Relaxed structures from a DFT study of Co substituting for Si at the Σ11 (113)[1-10] symmetric tilt grain boundary in fluorite CoSi2

They can include metastable forms and reference structures, such as a clean host or a free molecule. Learned potentials proposed many of the starting structures, and made any amorphous part.

A slab (Co61Si119, net moment 3.3 μB), relaxed in r2SCAN with the first 26 atoms held:
180
Lattice="9.3966 6.233 0 -5.638 6.233 0 0 0 36.9" pbc="T T F"
Si 1.898 6.158 16.86
Si 3.777 12.391 16.86
Si -1.894 6.297 16.988
Si 5.623 6.297 16.988
Co -0.006 2.196 17.152
Co 1.874 8.429 17.152
Si -3.769 4.502 17.34
Si 3.748 4.502 17.34
Si -0.004 4.662 17.339
Si 1.875 10.895 17.339
Co -3.834 6.801 18.39
Co 3.683 6.801 18.39
Co 0.057 6.857 18.439
Co 7.574 6.857 18.439
Si -1.757 2.994 18.504
Si 1.75 2.966 18.503
Si 0.123 9.226 18.504
Si 3.63 9.199 18.503
Si -3.775 4.689 19.567
Si 3.742 4.689 19.567
Si 0.009 4.753 19.599
Si 1.889 10.986 19.599
Si -1.894 6.41 19.857
Si 5.624 6.41 19.857
Si 0.006 0.122 19.954
Si 1.886 6.355 19.954
Si -0.246 3.42 6.474
Si 1.819 9.524 6.484
Co 7.547 5.554 6.846
Co 0.011 5.586 6.886
Si 0.077 7.879 7.234
Si 7.603 7.863 7.2
Si 1.844 1.506 7.307
Si 3.673 7.996 7.251
Co 1.822 3.829 7.614
Si -1.855 6.127 7.947
Si 1.942 6.193 7.851
Si 5.735 6.157 7.969
Si 3.752 12.434 7.966
Co -1.918 8.4 8.298
Co 5.636 8.392 8.263
Co 0.046 2.236 8.486
Co 1.891 8.394 8.569
Si -3.759 4.388 8.734
Si 3.808 4.398 8.687
Si -0.07 4.49 8.835
Si 1.895 10.646 8.777
Si -1.912 2.722 9.576
Si -0.043 8.945 9.593
Si 3.807 8.965 9.617
Si 1.908 2.697 9.695
Co 1.912 4.983 9.904
Co 5.6 5.01 9.9
Co 3.79 11.246 9.928
Co -1.937 5.018 9.954
Si 5.634 7.285 10.335
Si -0.007 1.027 10.416
Si -1.881 7.278 10.354
Si 1.879 7.219 10.457
Si -0.003 5.574 11.133
Si 7.504 5.573 11.111
Si -3.775 5.576 11.188
Si 3.755 5.568 11.162
Co 1.89 1.588 11.635
Co -0.023 7.817 11.605
Co 3.779 7.822 11.615
Co 7.496 7.821 11.584
Si 5.624 3.874 11.949
Si -1.898 3.873 11.968
Si 1.889 3.888 11.965
Si 3.768 10.111 11.96
Si -0.015 2.16 12.799
Si -1.877 8.393 12.831
Si 1.873 8.394 12.793
Si 5.643 8.392 12.825
Co -0.002 4.468 13.116
Co 1.872 10.703 13.103
Co -3.765 4.448 13.182
Co 3.758 4.455 13.169
Si -3.769 6.709 13.632
Si -0.001 6.718 13.622
Si 3.756 6.716 13.619
Si 7.519 6.72 13.604
Si -1.875 5.025 14.346
Si 1.869 5.029 14.343
Si 5.644 5.024 14.342
Si 3.74 11.259 14.339
Co -0.01 1.047 14.877
Co -1.882 7.264 14.889
Co 1.877 7.281 14.873
Co 5.641 7.26 14.883
Si 3.762 3.317 15.132
Si -0.01 3.356 15.061
Si 5.641 9.544 15.136
Si 1.869 9.591 15.056
Si 1.945 1.595 16.062
Si 3.827 7.828 16.056
Si -0.081 7.851 16.075
Si 7.434 7.85 16.079
Co -1.857 3.929 16.399
Co 1.845 3.88 16.381
Co 5.661 3.93 16.397
Co 3.724 10.113 16.381
Co 1.869 4.015 20.517
Co -1.876 4.077 20.496
Co 5.642 4.078 20.497
Co 3.747 10.247 20.515
Si 1.878 1.736 20.762
Si -0.007 8 20.759
Si 3.755 7.971 20.765
Si 7.511 7.999 20.76
Si -0.012 3.45 21.742
Si 3.766 3.459 21.744
Si 1.865 9.683 21.748
Si 5.643 9.686 21.737
Co -1.881 7.416 21.933
Co 5.635 7.412 21.932
Co -0.004 1.178 21.953
Co 1.872 7.412 21.956
Si -1.886 5.172 22.512
Si 1.877 5.164 22.509
Si 5.631 5.17 22.517
Si 3.753 11.395 22.505
Si -3.757 6.85 23.211
Si -0.008 6.865 23.235
Si 3.758 6.851 23.209
Si 7.51 6.857 23.221
Co -3.766 4.589 23.706
Co -0.001 4.599 23.698
Co 3.756 4.594 23.72
Co 1.874 10.831 23.705
Si -0.006 2.299 24.017
Si -1.892 8.525 24.031
Si 1.863 8.53 24.029
Si 5.632 8.519 24.031
Si -1.88 4.006 24.863
Si 1.873 4.013 24.889
Si 5.638 4.028 24.892
Si 3.751 10.242 24.878
Co 1.853 1.719 25.235
Co 3.733 7.946 25.231
Co 7.532 7.965 25.242
Co -0.009 7.989 25.265
Si -3.763 5.705 25.681
Si 0.044 5.734 25.66
Si 3.746 5.714 25.704
Si 7.533 5.719 25.684
Si -1.9 7.405 26.449
Si 5.64 7.4 26.434
Si -0.011 1.164 26.495
Si 1.854 7.421 26.507
Co -1.803 5.149 26.851
Co 1.857 5.148 26.915
Co 5.673 5.151 26.913
Co 3.725 11.357 26.917
Si 1.824 2.834 27.204
Si -1.816 2.863 27.235
Si 3.705 9.062 27.179
Si -0.071 9.093 27.269
Si -3.677 4.62 27.959
Si 3.823 4.615 28.024
Si -0.062 4.565 28.169
Si 1.821 10.824 28.174
Co 5.62 8.619 28.358
Co -2.033 8.511 28.486
Co 0.019 2.277 28.566
Co 1.816 8.567 28.567
Si -0.042 0.063 28.905
Si -1.798 6.263 28.879
Si 1.887 6.321 28.926
Si 5.686 6.349 28.938
Co 1.922 4.064 29.187
Co 3.815 10.211 29.212
Si 3.787 7.955 29.622
Si -0.115 8.077 29.575
Si 7.45 8.091 29.564
Co -3.736 5.766 29.865
Co 3.784 5.738 29.961
Si 3.864 3.559 30.387
Si 5.851 9.872 30.364

A slab (Co61Si119, net moment 3.7 μB), relaxed in r2SCAN with the first 26 atoms held:
180
Lattice="9.3966 6.233 0 -5.638 6.233 0 0 0 36.9" pbc="T T F"
Si 1.898 6.158 16.86
Si 3.777 12.391 16.86
Si -1.894 6.297 16.988
Si 5.623 6.297 16.988
Co -0.006 2.196 17.152
Co 1.874 8.429 17.152
Si -3.769 4.502 17.34
Si 3.748 4.502 17.34
Si -0.004 4.662 17.339
Si 1.875 10.895 17.339
Co -3.834 6.801 18.39
Co 3.683 6.801 18.39
Co 0.057 6.857 18.439
Co 7.574 6.857 18.439
Si -1.757 2.994 18.504
Si 1.75 2.966 18.503
Si 0.123 9.226 18.504
Si 3.63 9.199 18.503
Si -3.775 4.689 19.567
Si 3.742 4.689 19.567
Si 0.009 4.753 19.599
Si 1.889 10.986 19.599
Si -1.894 6.41 19.857
Si 5.624 6.41 19.857
Si 0.006 0.122 19.954
Si 1.886 6.355 19.954
Si -0.006 3.248 6.493
Co 7.585 5.595 6.822
Co 0.025 5.497 6.875
Si 7.63 7.904 7.236
Si 1.796 1.741 7.259
Si 0.006 7.743 7.325
Si 3.767 7.803 7.293
Co 3.728 10.136 7.68
Si -5.517 6.216 7.885
Si 1.879 6.129 7.976
Si 5.622 6.133 7.955
Si -1.803 6.153 7.981
Co -1.899 8.396 8.311
Co 1.902 8.408 8.32
Co 5.638 8.407 8.292
Co 0.011 2.151 8.613
Si -3.704 4.399 8.705
Si 3.753 4.409 8.704
Si 0.014 4.395 8.815
Si 1.789 10.635 8.772
Si -1.919 2.717 9.616
Si 1.921 2.744 9.642
Si -0.018 8.962 9.56
Si 3.78 8.927 9.663
Co -1.927 5.011 9.926
Co 5.604 5.009 9.947
Co 3.762 11.219 9.934
Co 1.917 5.022 9.959
Si 5.642 7.276 10.343
Si -1.885 7.285 10.358
Si 1.871 7.283 10.351
Si -0.003 0.98 10.491
Si -0.007 5.582 11.12
Si 7.505 5.567 11.134
Si -3.777 5.568 11.176
Si 3.758 5.573 11.179
Co 1.9 1.588 11.632
Co 0 7.835 11.567
Co 3.757 7.826 11.599
Co 7.484 7.816 11.615
Si -1.896 3.873 11.964
Si 1.89 3.874 11.974
Si 5.625 3.876 11.968
Si 3.762 10.118 11.971
Si -0.011 2.163 12.802
Si -1.862 8.396 12.819
Si 1.872 8.393 12.796
Si 5.624 8.389 12.826
Co -0.008 4.471 13.109
Co 1.875 10.699 13.123
Co -3.763 4.45 13.175
Co 3.758 4.452 13.181
Si -3.761 6.71 13.627
Si 0.006 6.724 13.592
Si 3.747 6.716 13.612
Si 7.512 6.715 13.625
Si -1.875 5.027 14.345
Si 1.864 5.03 14.339
Si 5.643 5.027 14.348
Si 3.745 11.26 14.346
Co -0.004 1.047 14.876
Co -1.872 7.262 14.879
Co 1.872 7.28 14.875
Co 5.63 7.263 14.887
Si 3.764 3.312 15.136
Si -0.011 3.358 15.06
Si 5.639 9.547 15.135
Si 1.871 9.586 15.062
Si 1.95 1.595 16.057
Si -0.08 7.849 16.078
Si 3.822 7.828 16.061
Si 7.434 7.85 16.075
Co -1.856 3.93 16.397
Co 1.846 3.879 16.38
Co 5.66 3.929 16.4
Co 3.725 10.112 16.384
Co 1.869 4.016 20.518
Co -1.876 4.078 20.499
Co 5.641 4.078 20.498
Co 3.748 10.249 20.518
Si 1.879 1.738 20.759
Si -0.006 8 20.758
Si 3.758 7.971 20.759
Si 7.511 8 20.758
Si -0.013 3.453 21.745
Si 3.764 3.459 21.744
Si 1.866 9.687 21.745
Si 5.644 9.692 21.745
Co -0.004 1.18 21.95
Co -1.882 7.415 21.931
Co 1.876 7.414 21.95
Co 5.636 7.415 21.93
Si -1.887 5.171 22.52
Si 1.877 5.164 22.509
Si 5.63 5.171 22.52
Si 3.756 11.397 22.509
Si -3.758 6.849 23.203
Si 3.76 6.849 23.203
Si -0.007 6.861 23.221
Si 7.511 6.861 23.221
Co -3.765 4.593 23.724
Co -0.001 4.602 23.704
Co 3.752 4.593 23.724
Co 1.878 10.835 23.704
Si -0.01 2.302 24.013
Si -1.891 8.521 24.029
Si 1.869 8.535 24.013
Si 5.626 8.521 24.03
Si -1.874 4.027 24.89
Si 1.869 4.009 24.887
Si 5.643 4.028 24.89
Si 3.748 10.242 24.887
Co 1.843 1.705 25.225
Co 3.723 7.938 25.224
Co 0.012 7.976 25.238
Co 7.529 7.976 25.238
Si -3.77 5.705 25.711
Si 0.033 5.728 25.675
Si 3.747 5.705 25.711
Si 7.55 5.728 25.675
Si -1.886 7.407 26.418
Si 5.631 7.407 26.418
Si -0.024 1.167 26.505
Si 1.855 7.4 26.505
Co 1.841 5.125 26.946
Co -1.815 5.177 26.904
Co 5.702 5.177 26.904
Co 3.721 11.359 26.946
Si 1.808 2.824 27.176
Si -1.876 2.875 27.232
Si 0.004 9.108 27.232
Si 3.688 9.057 27.175
Si -3.681 4.612 28.012
Si 3.836 4.612 28.012
Si -0.068 4.551 28.167
Si 1.812 10.784 28.167
Co -1.944 8.599 28.338
Co 5.573 8.599 28.337
Co -0.043 2.299 28.575
Co 1.837 8.532 28.575
Si 0.01 0.06 28.933
Si -1.862 6.331 28.938
Si 1.89 6.294 28.933
Si 5.656 6.331 28.938
Co 1.913 3.967 29.23
Co 3.792 10.2 29.229
Si 1.911 1.694 29.65
Si -0.124 8.047 29.569
Si 7.393 8.047 29.569
Si 3.791 7.928 29.65
Co -3.762 5.687 29.964
Co 3.756 5.688 29.964
Si 3.923 3.505 30.415
Si 5.801 9.738 30.415

A slab (Co61Si119), relaxed in r2SCAN with the first 26 atoms held:
180
Lattice="9.3966 6.233 0 -5.638 6.233 0 0 0 36.9" pbc="T T F"
Si 1.898 6.158 16.86
Si 3.777 12.391 16.86
Si -1.894 6.297 16.988
Si 5.623 6.297 16.988
Co -0.006 2.196 17.152
Co 1.874 8.429 17.152
Si -3.769 4.502 17.34
Si 3.748 4.502 17.34
Si -0.004 4.662 17.339
Si 1.875 10.895 17.339
Co -3.834 6.801 18.39
Co 3.683 6.801 18.39
Co 0.057 6.857 18.439
Co 7.574 6.857 18.439
Si -1.757 2.994 18.504
Si 1.75 2.966 18.503
Si 0.123 9.226 18.504
Si 3.63 9.199 18.503
Si -3.775 4.689 19.567
Si 3.742 4.689 19.567
Si 0.009 4.753 19.599
Si 1.889 10.986 19.599
Si -1.894 6.41 19.857
Si 5.624 6.41 19.857
Si 0.006 0.122 19.954
Si 1.886 6.355 19.954
Si 1.81 9.51 6.503
Si -0.378 3.445 6.578
Co 7.482 5.528 6.827
Co -0.012 5.594 6.839
Si 7.544 7.823 7.19
Si 0.065 7.902 7.269
Si 3.621 7.967 7.273
Si -1.803 6.143 7.934
Si 1.891 6.207 7.935
Si 5.653 6.103 7.964
Si 9.274 6.178 7.95
Co 5.605 8.372 8.251
Co 0.069 2.171 8.405
Co -1.92 8.369 8.394
Co 1.86 8.457 8.604
Si 3.755 4.428 8.749
Si -3.767 4.314 8.764
Si 0.008 4.481 8.803
Si 1.905 10.693 8.803
Co -3.766 6.636 9.084
Si -1.882 2.722 9.528
Si 1.891 2.811 9.556
Si -0.077 8.974 9.61
Si 3.788 8.991 9.623
Co -1.929 5.023 9.944
Co 1.891 5.042 9.955
Co 5.614 5.02 9.95
Co 3.816 11.291 9.965
Si 5.632 7.294 10.322
Si -0.072 1.052 10.439
Si -1.815 7.282 10.414
Si 1.872 7.256 10.467
Si -0.012 5.58 11.144
Si 7.506 5.582 11.14
Si 3.759 5.582 11.177
Si -3.751 5.529 11.252
Co 1.879 1.567 11.524
Co -0.006 7.836 11.632
Co 3.786 7.84 11.612
Co 7.482 7.856 11.572
Si 1.887 3.865 11.945
Si -1.892 3.883 11.971
Si 5.627 3.879 11.976
Si 3.767 10.118 11.976
Si -0.004 2.165 12.781
Si -1.898 8.395 12.811
Si 1.886 8.4 12.812
Si 5.64 8.395 12.831
Co 0.004 4.456 13.117
Co 1.877 10.706 13.121
Co -3.762 4.437 13.213
Co 3.748 4.44 13.171
Si -3.767 6.717 13.598
Si 0.006 6.711 13.627
Si 3.754 6.709 13.617
Si 7.517 6.729 13.595
Si 1.868 5.026 14.343
Si 5.638 5.022 14.345
Si -1.868 5.022 14.351
Si 3.743 11.262 14.353
Co 0.004 1.052 14.859
Co -1.89 7.263 14.869
Co 1.877 7.278 14.879
Co 5.641 7.255 14.881
Si 3.76 3.314 15.135
Si -0.007 3.356 15.065
Si 1.87 9.591 15.067
Si 5.642 9.533 15.155
Si 1.945 1.594 16.06
Si -0.085 7.849 16.068
Si 3.826 7.825 16.056
Si 7.442 7.847 16.066
Co -1.856 3.929 16.402
Co 1.846 3.879 16.383
Co 5.66 3.928 16.398
Co 3.724 10.11 16.386
Co 1.869 4.016 20.517
Co -1.877 4.078 20.499
Co 5.641 4.079 20.499
Co 3.748 10.249 20.518
Si 1.878 1.738 20.759
Si -0.006 8 20.758
Si 3.757 7.971 20.759
Si 7.511 8 20.757
Si -0.013 3.453 21.745
Si 3.764 3.459 21.745
Si 1.866 9.686 21.746
Si 5.643 9.692 21.745
Co -0.004 1.18 21.95
Co -1.882 7.415 21.93
Co 1.875 7.413 21.95
Co 5.635 7.415 21.93
Si -1.888 5.171 22.521
Si 1.877 5.164 22.509
Si 5.63 5.171 22.521
Si 3.756 11.397 22.51
Si -3.758 6.849 23.203
Si 3.76 6.849 23.204
Si -0.007 6.862 23.221
Si 7.51 6.862 23.221
Co -3.765 4.593 23.724
Co -0.002 4.601 23.703
Co 3.752 4.594 23.724
Co 1.878 10.834 23.704
Si -0.01 2.302 24.013
Si -1.891 8.521 24.03
Si 1.869 8.535 24.013
Si 5.626 8.521 24.03
Si -1.874 4.028 24.89
Si 1.868 4.01 24.886
Si 5.643 4.027 24.89
Si 3.748 10.243 24.887
Co 1.844 1.705 25.225
Co 3.723 7.938 25.225
Co 0.011 7.976 25.238
Co 7.529 7.976 25.238
Si -3.77 5.705 25.711
Si 0.033 5.729 25.675
Si 3.747 5.705 25.711
Si 7.55 5.729 25.675
Si -1.886 7.408 26.418
Si 5.631 7.408 26.418
Si -0.024 1.167 26.504
Si 1.855 7.4 26.505
Co 1.841 5.126 26.945
Co -1.815 5.177 26.904
Co 5.702 5.177 26.904
Co 3.721 11.359 26.945
Si 1.808 2.824 27.177
Si -1.876 2.875 27.232
Si 0.004 9.108 27.232
Si 3.687 9.057 27.177
Si -3.681 4.614 28.015
Si 3.836 4.614 28.015
Si -0.068 4.55 28.167
Si 1.812 10.783 28.167
Co -1.944 8.599 28.338
Co 5.573 8.599 28.338
Co -0.043 2.297 28.575
Co 1.836 8.53 28.575
Si 0.012 0.06 28.933
Si -1.862 6.332 28.939
Si 1.891 6.293 28.933
Si 5.655 6.331 28.939
Co 1.912 3.968 29.231
Co 3.792 10.201 29.231
Si -0.124 8.045 29.568
Si 7.394 8.045 29.567
Si 1.912 1.696 29.654
Si 3.791 7.929 29.655
Co -3.761 5.688 29.97
Co 3.757 5.688 29.97
Si 3.923 3.504 30.416
Si 5.802 9.737 30.416

A slab (Co61Si119, net moment 2.2 μB), relaxed in r2SCAN with the first 26 atoms held:
180
Lattice="9.3966 6.233 0 -5.638 6.233 0 0 0 36.9" pbc="T T F"
Si 1.898 6.158 16.86
Si 3.777 12.391 16.86
Si -1.894 6.297 16.988
Si 5.623 6.297 16.988
Co -0.006 2.196 17.152
Co 1.874 8.429 17.152
Si -3.769 4.502 17.34
Si 3.748 4.502 17.34
Si -0.004 4.662 17.339
Si 1.875 10.895 17.339
Co -3.834 6.801 18.39
Co 3.683 6.801 18.39
Co 0.057 6.857 18.439
Co 7.574 6.857 18.439
Si -1.757 2.994 18.504
Si 1.75 2.966 18.503
Si 0.123 9.226 18.504
Si 3.63 9.199 18.503
Si -3.775 4.689 19.567
Si 3.742 4.689 19.567
Si 0.009 4.753 19.599
Si 1.889 10.986 19.599
Si -1.894 6.41 19.857
Si 5.624 6.41 19.857
Si 0.006 0.122 19.954
Si 1.886 6.355 19.954
Si -0.041 3.245 6.479
Co -0.001 5.523 6.832
Co 7.522 5.584 6.841
Si 0.007 7.799 7.181
Si 7.607 7.899 7.235
Si 1.75 1.717 7.274
Si 3.717 7.821 7.362
Co 5.668 3.885 7.659
Si 5.583 6.157 7.936
Si -5.566 6.195 7.986
Si -1.796 6.162 7.993
Si 1.84 6.174 7.955
Co -1.906 8.406 8.274
Co 1.86 8.442 8.344
Co 5.626 8.381 8.298
Co -0.013 2.189 8.611
Si -3.777 4.389 8.734
Si 3.691 4.429 8.664
Si 0.002 4.425 8.784
Si 1.958 10.65 8.802
Si -1.942 2.73 9.617
Si 1.915 2.745 9.633
Si -0.04 8.926 9.643
Si 3.767 8.964 9.603
Co -1.924 5.016 9.921
Co 1.917 5.034 9.933
Co 5.62 4.991 9.932
Co 3.785 11.227 9.971
Si -1.899 7.288 10.347
Si 1.878 7.293 10.352
Si 5.629 7.265 10.358
Si -0.007 0.994 10.475
Si -0.009 5.571 11.119
Si 7.497 5.572 11.139
Si -3.753 5.574 11.186
Si 3.777 5.575 11.168
Co 1.9 1.596 11.623
Co -0.009 7.815 11.587
Co 3.755 7.828 11.588
Co 7.479 7.82 11.612
Si -1.896 3.876 11.964
Si 1.889 3.884 11.96
Si 5.629 3.878 11.97
Si 3.765 10.104 11.977
Si -0.011 2.163 12.8
Si -1.87 8.395 12.823
Si 1.871 8.391 12.795
Si 5.62 8.392 12.823
Co -0.003 4.469 13.111
Co 1.874 10.7 13.126
Co -3.76 4.45 13.18
Co 3.758 4.454 13.172
Si -3.763 6.714 13.623
Si 0.003 6.716 13.606
Si 3.747 6.72 13.604
Si 7.516 6.716 13.623
Si -1.874 5.028 14.346
Si 1.868 5.028 14.338
Si 5.64 5.027 14.349
Si 3.746 11.26 14.345
Co -0.004 1.048 14.877
Co -1.875 7.265 14.881
Co 1.872 7.279 14.875
Co 5.632 7.262 14.882
Si 3.762 3.315 15.134
Si -0.01 3.357 15.06
Si 5.639 9.546 15.137
Si 1.87 9.585 15.063
Si 1.949 1.595 16.06
Si -0.081 7.849 16.079
Si 3.823 7.827 16.057
Si 7.434 7.85 16.074
Co -1.856 3.929 16.398
Co 1.846 3.879 16.38
Co 5.66 3.929 16.4
Co 3.725 10.112 16.384
Co 1.869 4.016 20.518
Co -1.876 4.078 20.499
Co 5.641 4.078 20.499
Co 3.748 10.249 20.517
Si 1.878 1.738 20.76
Si -0.006 7.999 20.758
Si 3.758 7.971 20.759
Si 7.511 8 20.758
Si -0.013 3.453 21.746
Si 3.764 3.459 21.744
Si 1.867 9.687 21.745
Si 5.643 9.692 21.745
Co -0.004 1.18 21.95
Co -1.882 7.415 21.931
Co 1.876 7.414 21.95
Co 5.636 7.415 21.93
Si -1.888 5.171 22.521
Si 1.877 5.164 22.509
Si 5.63 5.171 22.52
Si 3.756 11.397 22.509
Si -3.758 6.849 23.204
Si 3.76 6.849 23.203
Si -0.007 6.861 23.22
Si 7.511 6.861 23.22
Co -3.765 4.594 23.724
Co -0.001 4.602 23.704
Co 3.753 4.594 23.724
Co 1.878 10.835 23.704
Si -0.01 2.302 24.013
Si -1.892 8.521 24.03
Si 1.87 8.535 24.013
Si 5.626 8.521 24.03
Si -1.874 4.027 24.89
Si 1.869 4.009 24.886
Si 5.643 4.027 24.89
Si 3.748 10.242 24.886
Co 1.843 1.705 25.225
Co 3.723 7.938 25.225
Co 0.012 7.976 25.238
Co 7.529 7.976 25.238
Si -3.77 5.705 25.712
Si 0.033 5.728 25.675
Si 3.747 5.705 25.712
Si 7.55 5.728 25.675
Si -1.886 7.407 26.418
Si 5.631 7.407 26.418
Si -0.024 1.166 26.505
Si 1.855 7.399 26.504
Co 1.842 5.125 26.945
Co -1.815 5.176 26.904
Co 5.702 5.176 26.904
Co 3.721 11.358 26.945
Si 1.808 2.824 27.177
Si -1.876 2.875 27.232
Si 0.004 9.108 27.232
Si 3.687 9.057 27.177
Si -3.681 4.613 28.015
Si 3.836 4.613 28.015
Si -0.068 4.55 28.167
Si 1.812 10.783 28.167
Co -1.944 8.598 28.337
Co 5.573 8.598 28.337
Co -0.043 2.297 28.575
Co 1.836 8.53 28.575
Si 0.012 0.059 28.933
Si -1.862 6.331 28.939
Si 1.891 6.292 28.933
Si 5.655 6.331 28.939
Co 1.912 3.968 29.231
Co 3.792 10.201 29.231
Si -0.124 8.045 29.567
Si 7.393 8.045 29.567
Si 1.912 1.696 29.654
Si 3.791 7.929 29.654
Co -3.76 5.688 29.97
Co 3.757 5.688 29.97
Si 3.923 3.503 30.416
Si 5.802 9.736 30.416

A slab (Co61Si119, net moment 1.4 μB), relaxed in r2SCAN with the first 26 atoms held:
180
Lattice="9.3966 6.233 0 -5.638 6.233 0 0 0 36.9" pbc="T T F"
Si 1.898 6.158 16.86
Si 3.777 12.391 16.86
Si -1.894 6.297 16.988
Si 5.623 6.297 16.988
Co -0.006 2.196 17.152
Co 1.874 8.429 17.152
Si -3.769 4.502 17.34
Si 3.748 4.502 17.34
Si -0.004 4.662 17.339
Si 1.875 10.895 17.339
Co -3.834 6.801 18.39
Co 3.683 6.801 18.39
Co 0.057 6.857 18.439
Co 7.574 6.857 18.439
Si -1.757 2.994 18.504
Si 1.75 2.966 18.503
Si 0.123 9.226 18.504
Si 3.63 9.199 18.503
Si -3.775 4.689 19.567
Si 3.742 4.689 19.567
Si 0.009 4.753 19.599
Si 1.889 10.986 19.599
Si -1.894 6.41 19.857
Si 5.624 6.41 19.857
Si 0.006 0.122 19.954
Si 1.886 6.355 19.954
Si -0.246 3.42 6.474
Si 1.819 9.524 6.484
Co 7.547 5.554 6.846
Co 0.011 5.586 6.886
Si 0.077 7.879 7.234
Si 7.603 7.863 7.2
Si 1.844 1.506 7.307
Si 3.673 7.996 7.251
Co 1.822 3.829 7.614
Si -1.855 6.127 7.947
Si 1.942 6.193 7.851
Si 5.735 6.157 7.969
Si 3.752 12.434 7.966
Co -1.918 8.4 8.298
Co 5.636 8.392 8.263
Co 0.046 2.236 8.486
Co 1.891 8.394 8.569
Si -3.759 4.388 8.734
Si 3.808 4.398 8.687
Si -0.07 4.49 8.835
Si 1.895 10.646 8.777
Si -1.912 2.722 9.576
Si -0.043 8.945 9.593
Si 3.807 8.965 9.617
Si 1.908 2.697 9.695
Co 1.912 4.983 9.904
Co 5.6 5.01 9.9
Co 3.79 11.246 9.928
Co -1.937 5.018 9.954
Si 5.634 7.285 10.335
Si -0.007 1.027 10.416
Si -1.881 7.278 10.354
Si 1.879 7.219 10.457
Si -0.003 5.574 11.133
Si 7.504 5.573 11.111
Si -3.775 5.576 11.188
Si 3.755 5.568 11.162
Co 1.89 1.588 11.635
Co -0.023 7.817 11.605
Co 3.779 7.822 11.615
Co 7.496 7.821 11.584
Si 5.624 3.874 11.949
Si -1.898 3.873 11.968
Si 1.889 3.888 11.965
Si 3.768 10.111 11.96
Si -0.015 2.16 12.799
Si -1.877 8.393 12.831
Si 1.873 8.394 12.793
Si 5.643 8.392 12.825
Co -0.002 4.468 13.116
Co 1.872 10.703 13.103
Co -3.765 4.448 13.182
Co 3.758 4.455 13.169
Si -3.769 6.709 13.632
Si -0.001 6.718 13.622
Si 3.756 6.716 13.619
Si 7.519 6.72 13.604
Si -1.875 5.025 14.346
Si 1.869 5.029 14.343
Si 5.644 5.024 14.342
Si 3.74 11.259 14.339
Co -0.01 1.047 14.877
Co -1.882 7.264 14.889
Co 1.877 7.281 14.873
Co 5.641 7.26 14.883
Si 3.762 3.317 15.132
Si -0.01 3.356 15.061
Si 5.641 9.544 15.136
Si 1.869 9.591 15.056
Si 1.945 1.595 16.062
Si 3.827 7.828 16.056
Si -0.081 7.851 16.075
Si 7.434 7.85 16.079
Co -1.857 3.929 16.399
Co 1.845 3.88 16.381
Co 5.661 3.93 16.397
Co 3.724 10.113 16.381
Co 1.869 4.015 20.517
Co -1.876 4.077 20.496
Co 5.642 4.078 20.497
Co 3.747 10.247 20.515
Si 1.878 1.736 20.762
Si -0.007 8 20.759
Si 3.755 7.971 20.765
Si 7.511 7.999 20.76
Si -0.012 3.45 21.742
Si 3.766 3.459 21.744
Si 1.865 9.683 21.748
Si 5.643 9.686 21.737
Co -1.881 7.416 21.933
Co 5.635 7.412 21.932
Co -0.004 1.178 21.953
Co 1.872 7.412 21.956
Si -1.886 5.172 22.512
Si 1.877 5.164 22.509
Si 5.631 5.17 22.517
Si 3.753 11.395 22.505
Si -3.757 6.85 23.211
Si -0.008 6.865 23.235
Si 3.758 6.851 23.209
Si 7.51 6.857 23.221
Co -3.766 4.589 23.706
Co -0.001 4.599 23.698
Co 3.756 4.594 23.72
Co 1.874 10.831 23.705
Si -0.006 2.299 24.017
Si -1.892 8.525 24.031
Si 1.863 8.53 24.029
Si 5.632 8.519 24.031
Si -1.88 4.006 24.863
Si 1.873 4.013 24.889
Si 5.638 4.028 24.892
Si 3.751 10.242 24.878
Co 1.853 1.719 25.235
Co 3.733 7.946 25.231
Co 7.532 7.965 25.242
Co -0.009 7.989 25.265
Si -3.763 5.705 25.681
Si 0.044 5.734 25.66
Si 3.746 5.714 25.704
Si 7.533 5.719 25.684
Si -1.9 7.405 26.449
Si 5.64 7.4 26.434
Si -0.011 1.164 26.495
Si 1.854 7.421 26.507
Co -1.803 5.149 26.851
Co 1.857 5.148 26.915
Co 5.673 5.151 26.913
Co 3.725 11.357 26.917
Si 1.824 2.834 27.204
Si -1.816 2.863 27.235
Si 3.705 9.062 27.179
Si -0.071 9.093 27.269
Si -3.677 4.62 27.959
Si 3.823 4.615 28.024
Si -0.062 4.565 28.169
Si 1.821 10.824 28.174
Co 5.62 8.619 28.358
Co -2.033 8.511 28.486
Co 0.019 2.277 28.566
Co 1.816 8.567 28.567
Si -0.042 0.063 28.905
Si -1.798 6.263 28.879
Si 1.887 6.321 28.926
Si 5.686 6.349 28.938
Co 1.922 4.064 29.187
Co 3.815 10.211 29.212
Si 3.787 7.955 29.622
Si -0.115 8.077 29.575
Si 7.45 8.091 29.564
Co -3.736 5.766 29.865
Co 3.784 5.738 29.961
Si 3.864 3.559 30.387
Si 5.851 9.872 30.364
